Relaxed structures: C2/m HgCdO2(11-1) on P-1 Ca2V2O7(001)

2 cells of HgCdO2(11-1) on 1 of Ca2V2O7(001), with [112] along [100]; the film is strained by +3.1% and −3.9% in the plane and −0.1% along its normal. The learned potential PET-MAD placed the film on the substrate, for up to three pairs of terminations. DFT then relaxed up to 6 Å on each side of the interface, with the rest of the substrate held and the rest of the film rigid, and the same atoms of each slab alone.

The interface (12 Ca, 16 Cd, 16 Hg, 74 O and 12 V atoms), relaxed in r2SCAN+rVV10:
130
Lattice="6.6486 0 0 0.8379 6.8643 0 0 0 56" pbc="T T F"
O 1.337 0.09 7.519
O 4.579 5.498 8.201
V 3.209 6.657 8.706
O 6.662 3.547 8.961
O 3.062 1.297 9.269
V 5.536 4.713 9.438
Ca 2.183 3.4 9.698
O 2.379 5.762 9.905
Ca 5.218 1.491 10.013
O 4.451 3.724 10.34
O 6.191 5.923 10.429
O 0.417 1.528 11.488
O 1.947 3.742 12.011
Ca 1.336 6.041 12.004
O 4.137 1.696 12.11
O 3.569 6.208 12.543
Ca 4.319 4.03 12.619
V 0.998 2.507 12.749
V 3.663 0.553 13.211
O 6.032 6.394 13.356
O 6.347 3.243 13.55
O 1.978 1.535 13.807
O 1.446 5.657 14.58
O 3.726 3.948 14.836
O 4.059 0.823 15.014
V 6.434 6.652 15.165
V 2.442 4.715 15.653
O 6.514 1.019 15.85
Ca 5.736 3.188 15.849
Ca 2.121 1.222 16.264
O 5.944 5.507 16.263
O 1.485 3.511 16.45
O 3.067 5.742 16.849
O 3.928 1.34 17.819
O 5.51 3.571 18.218
O 1.051 1.575 18.405
Ca 4.874 5.86 18.403
Ca 1.259 3.894 18.818
O 7.129 6.063 18.817
V 4.552 2.367 19.014
V 0.561 0.43 19.503
O 2.935 6.26 19.653
O 3.268 3.134 19.831
O 5.548 1.426 20.087
O 5.016 5.548 20.86
O 0.633 3.849 21.135
O 0.991 0.726 21.288
V 3.369 6.575 21.438
V 6 4.617 21.948
O 3.457 0.935 22.109
Ca 2.67 3.103 22.104
O 2.914 5.434 22.548
Ca 5.703 1.151 22.572
O 5.061 3.422 22.79
O 6.63 5.69 23.087
O 0.913 1.184 24.037
O 2.429 3.516 24.421
Ca 1.782 5.776 24.568
O 4.649 1.271 24.816
V 1.466 2.292 25.2
Ca 4.7 3.648 25.211
O 3.89 5.847 25.586
V 4.337 0.072 25.938
O 6.798 3.037 25.945
O 6.559 5.966 25.986
O 2.432 1.523 26.365
O 4.542 3.854 27.655
O 4.364 0.508 27.775
Hg 6.475 4.024 28.23
Hg 6.295 0.576 28.333
Cd 3.451 5.641 28.329
Cd 2.99 2.328 28.369
O 1.734 4.183 28.845
O 1.518 0.608 28.933
O 3.46 2.202 30.584
O 3.901 5.583 30.575
Hg 5.355 2.372 31.133
Cd 2.208 4.083 31.114
Hg 5.787 5.769 31.14
Cd 1.85 0.629 31.159
O 0.598 2.524 31.705
O 1.021 5.97 31.718
O 2.251 0.501 33.348
O 2.67 3.933 33.348
Hg 4.117 0.778 33.961
Cd 1.004 2.494 33.96
Hg 4.536 4.21 33.961
Cd 1.423 5.926 33.96
O 5.984 1.056 34.572
O 6.403 4.489 34.572
O 1.47 2.26 36.176
O 1.889 5.692 36.176
Cd 6.452 0.82 36.789
Hg 3.336 2.536 36.789
Cd 6.871 4.252 36.789
Hg 3.755 5.968 36.789
O 5.203 2.815 37.401
O 5.622 6.247 37.401
O 0.27 0.586 39.005
O 0.689 4.018 39.005
Hg 2.136 0.862 39.618
Cd 5.671 2.579 39.618
Hg 2.555 4.295 39.618
Cd 6.09 6.011 39.618
O 4.003 1.141 40.229
O 4.422 4.574 40.229
O 6.138 2.345 41.834
O 6.557 5.777 41.834
Cd 4.471 0.905 42.446
Hg 1.355 2.621 42.447
Cd 4.89 4.337 42.446
Hg 1.774 6.053 42.447
O 3.222 2.9 43.058
O 3.641 6.332 43.058
O 4.829 0.88 44.724
O 5.248 4.313 44.724
Hg 6.73 1.052 45.211
Hg 7.149 4.484 45.211
Cd 3.621 2.771 45.296
Cd 4.04 6.203 45.296
O 1.977 1.234 45.704
O 2.396 4.666 45.704
O 3.871 2.776 47.646
O 4.29 6.208 47.646
Cd 2.176 1.194 47.967
Cd 2.595 4.626 47.967
Hg 5.804 2.911 48.087
Hg 6.223 6.343 48.087
O 1.084 3.039 48.466
O 1.503 6.471 48.466

The strained slab of C2/m HgCdO2(11-1) alone (16 Cd, 16 Hg and 32 O atoms), relaxed in r2SCAN+rVV10:
64
Lattice="6.6486 0 0 0.8379 6.8643 0 0 0 33.6" pbc="T T F"
O 4.351 0.362 6.532
O 4.769 3.795 6.532
Hg 6.277 0.484 6.928
Hg 6.696 3.916 6.927
Cd 3.259 2.207 7.033
Cd 3.678 5.639 7.033
O 1.568 0.623 7.355
O 1.987 4.055 7.355
O 3.456 2.164 9.296
O 3.875 5.596 9.296
Cd 1.819 0.628 9.713
Cd 2.238 4.06 9.713
Hg 5.357 2.347 9.794
Hg 5.776 5.779 9.794
O 0.616 2.521 10.277
O 1.035 5.953 10.277
O 2.223 0.502 11.944
O 2.642 3.934 11.944
Hg 4.089 0.778 12.556
Cd 0.975 2.494 12.556
Hg 4.508 4.21 12.556
Cd 1.394 5.927 12.556
O 5.955 1.057 13.168
O 6.374 4.489 13.168
O 1.442 2.26 14.772
O 1.861 5.692 14.772
Cd 6.424 0.821 15.385
Hg 3.308 2.537 15.385
Cd 6.843 4.253 15.385
Hg 3.727 5.969 15.385
O 5.174 2.816 15.997
O 5.593 6.248 15.997
O 0.242 0.587 17.601
O 0.661 4.019 17.601
Hg 2.108 0.863 18.214
Cd 5.643 2.579 18.213
Hg 2.527 4.295 18.214
Cd 6.062 6.011 18.213
O 3.974 1.142 18.825
O 4.393 4.574 18.825
O 6.109 2.345 20.43
O 6.529 5.777 20.43
Cd 4.443 0.906 21.042
Hg 1.327 2.622 21.043
Cd 4.862 4.338 21.042
Hg 1.746 6.054 21.043
O 3.193 2.901 21.654
O 3.612 6.333 21.654
O 4.801 0.881 23.32
O 5.22 4.313 23.32
Hg 6.701 1.052 23.806
Hg 7.12 4.484 23.806
Cd 3.592 2.771 23.892
Cd 4.011 6.204 23.892
O 1.949 1.234 24.3
O 2.368 4.667 24.3
O 3.842 2.776 26.242
O 4.261 6.208 26.242
Cd 2.148 1.195 26.563
Cd 2.567 4.627 26.563
Hg 5.776 2.912 26.683
Hg 6.195 6.344 26.683
O 1.055 3.04 27.062
O 1.474 6.472 27.062

The interface (12 Ca, 16 Cd, 16 Hg, 74 O and 12 V atoms), relaxed in r2SCAN+rVV10:
130
Lattice="6.6486 0 0 0.8379 6.8643 0 0 0 53.76" pbc="T T F"
O 3.569 1.613 6.916
O 0.519 1.818 7.443
O 5.007 3.964 7.526
O 6.789 6.246 7.693
Ca 4.532 6.264 7.754
V 4.084 2.631 8.111
Ca 0.667 4.024 8.095
V 6.723 0.667 8.498
O 2.492 6.526 8.728
O 2.723 3.261 8.952
O 5.067 1.524 9.126
O 4.552 5.775 10.018
O 6.795 4.028 10.299
O 0.489 0.94 10.359
V 2.813 6.795 10.555
V 5.509 4.818 11.085
Ca 2.18 3.286 11.247
O 2.939 1.102 11.265
Ca 5.206 1.323 11.623
O 2.341 5.623 11.625
O 4.545 3.616 11.861
O 6.145 5.851 12.252
O 0.357 1.449 13.222
O 1.939 3.68 13.621
O 4.129 1.684 13.808
Ca 1.303 5.969 13.806
Ca 4.337 4.003 14.221
O 3.559 6.172 14.22
V 0.982 2.476 14.417
V 3.64 0.539 14.906
O 6.014 6.369 15.056
O 6.347 3.243 15.234
O 1.978 1.535 15.491
O 1.446 5.657 16.264
O 3.726 3.948 16.52
O 4.059 0.823 16.698
V 6.434 6.652 16.848
V 2.442 4.715 17.337
O 6.514 1.019 17.534
Ca 5.736 3.188 17.533
Ca 2.121 1.222 17.948
O 5.944 5.507 17.946
O 1.485 3.511 18.133
O 3.067 5.742 18.532
O 3.928 1.34 19.502
O 5.497 3.57 19.905
O 1.05 1.594 20.087
Ca 4.867 5.864 20.077
Ca 1.269 3.937 20.489
O 7.124 6.105 20.48
V 4.547 2.362 20.699
V 0.573 0.448 21.176
O 2.906 6.259 21.33
O 3.254 3.107 21.509
O 5.54 1.419 21.777
O 4.959 5.509 22.452
O 0.615 3.86 22.751
O 1.036 0.772 22.976
V 3.382 6.537 23.131
V 5.919 4.542 23.542
Ca 2.567 3.082 23.79
O 3.469 0.882 23.904
Ca 5.749 1.05 24.167
O 2.951 5.384 24.192
O 5.029 3.285 24.318
O 6.444 5.675 24.67
O 1.053 0.652 26.091
O 1.824 3.697 26.087
Hg 3.019 0.711 26.573
Hg 3.694 4.024 26.73
Cd 7.283 5.725 26.707
Cd 6.753 2.437 26.924
O 4.981 0.852 27.017
O 5.577 4.268 27.336
O 0.877 5.779 28.938
O 0.439 2.301 29.124
Cd 5.409 0.774 29.436
Hg 2.761 5.972 29.508
Hg 2.351 2.483 29.588
Cd 5.873 4.248 29.554
O 4.256 2.667 30.07
O 4.645 6.144 30.085
O 5.871 0.662 31.724
O 6.29 4.094 31.724
Hg 1.088 0.938 32.337
Cd 4.623 2.655 32.337
Hg 1.507 4.371 32.337
Cd 5.042 6.087 32.337
O 2.955 1.217 32.949
O 3.374 4.649 32.949
O 5.09 2.421 34.553
O 5.509 5.853 34.553
Cd 3.423 0.981 35.165
Hg 6.956 2.697 35.166
Cd 3.842 4.413 35.165
Hg 7.375 6.129 35.166
O 2.174 2.976 35.777
O 2.592 6.408 35.777
O 3.89 0.747 37.382
O 4.309 4.179 37.382
Hg 5.756 1.023 37.994
Cd 2.642 2.739 37.994
Hg 6.175 4.455 37.994
Cd 3.061 6.172 37.994
O 0.974 1.302 38.606
O 1.393 4.734 38.606
O 3.109 2.505 40.21
O 3.528 5.938 40.21
Cd 1.442 1.066 40.823
Hg 4.975 2.782 40.823
Cd 1.861 4.498 40.823
Hg 5.394 6.214 40.823
O 6.841 3.061 41.434
O 7.26 6.493 41.434
O 1.8 1.041 43.1
O 2.219 4.473 43.1
Hg 3.701 1.212 43.587
Hg 4.12 4.644 43.587
Cd 0.591 2.932 43.673
Cd 1.01 6.364 43.673
O 5.597 1.395 44.08
O 6.016 4.827 44.08
O 0.842 2.936 46.023
O 1.261 6.369 46.023
Cd 5.796 1.355 46.344
Cd 6.215 4.787 46.344
Hg 2.775 3.072 46.463
Hg 3.194 6.504 46.463
O 4.703 3.2 46.843
O 5.122 6.632 46.843
